Computed properties of NaRa2O6Br (Fm-3m)

This crystal was built from NaRa2O6I (Fm-3m; itself a constructed crystal) by replacing I by Br.

How was it computed?
r2SCAN: meta-GGA DFT (our DFT code), gave the structure
HSE06: hybrid DFT (our DFT code), relaxed for itself
PBEsol: plane-wave DFT (our DFT code), relaxed for itself

Computing times, on virtual CPUs of a shared AMD EPYC server
Method | k-points | One run
r2SCAN (our DFT code) | 5×5×5 | 24 s on 1 CPU
PBEsol (our DFT code) | 5×5×5 | 20 s on 1 CPU
r2SCAN+D3(BJ) (our DFT code) | 5×5×5 | 12 s on 1 CPU
TM (VASP) | 5×5×5 | not given
DD-r2SCANH (VASP) | 3×3×3 | not given
HSE06 (our DFT code) | 3×3×3 | 32 s on 1 CPU
One run is the wall time to compute the 10-atom cell from scratch, at fixed geometry with those k-points, plus any analysis of its bands, orbitals and charges, which differs between methods. One run of DD-r2SCANH (VASP) leaves out the run for its permittivity. Semilocal runs correct the energies, forces and stresses of HSE06 (our DFT code) for a coarse k-mesh, and a single run's time leaves them out.

Spin-orbit coupling is left out of the properties listed below, though the crystal holds Ra. The formation energy's elemental references include the Br2 molecule. The HSE06 k-mesh is coarse, which can put its gap about 0.05 eV off.

Where are the atoms?
data_NaRa2O6Br
_symmetry_space_group_name_H-M 'Fm-3m'
_symmetry_Int_Tables_number 225
_cell_length_a 8.358
_cell_length_b 8.358
_cell_length_c 8.358
_cell_angle_alpha 90
_cell_angle_beta 90
_cell_angle_gamma 90
loop_
_atom_site_label
_atom_site_fract_x
_atom_site_fract_y
_atom_site_fract_z
O1 0 0 0.284
Na1 0 0 0
Br1 0 0 0.5
Ra1 0.25 0.25 0.25

What is known of its stability?
At 0 K, r2SCAN finds no imaginary vibration at the zone centre.

What does the calculation predict?
Property | Method and value
Band gap (eV) | r2SCAN gives 1.35, HSE06 gives 2.86, PBEsol gives 0.78
Formation energy (eV/atom) | r2SCAN gives −1.496, HSE06 gives −1.301, PBEsol gives −1.447
Volume per atom (Å³) | r2SCAN gives 14.60, HSE06 gives 14.53, PBEsol gives 14.33
Mean static permittivity | r2SCAN gives 11.6
Bulk modulus (GPa) | HSE06 gives 83, PBEsol gives 85
Harmonic-mean electron mass (m_e) | r2SCAN gives 0.469, HSE06 gives 0.467, PBEsol gives 0.412

In r2SCAN the gap is direct; the valence edge is mainly O p. In VASP, PBEsol gives a band gap of 0.69 eV (while in our DFT code it gives 0.78 eV). The hybrid DD-r2SCANH in the program VASP disagrees on the band gap, giving 3.84 eV.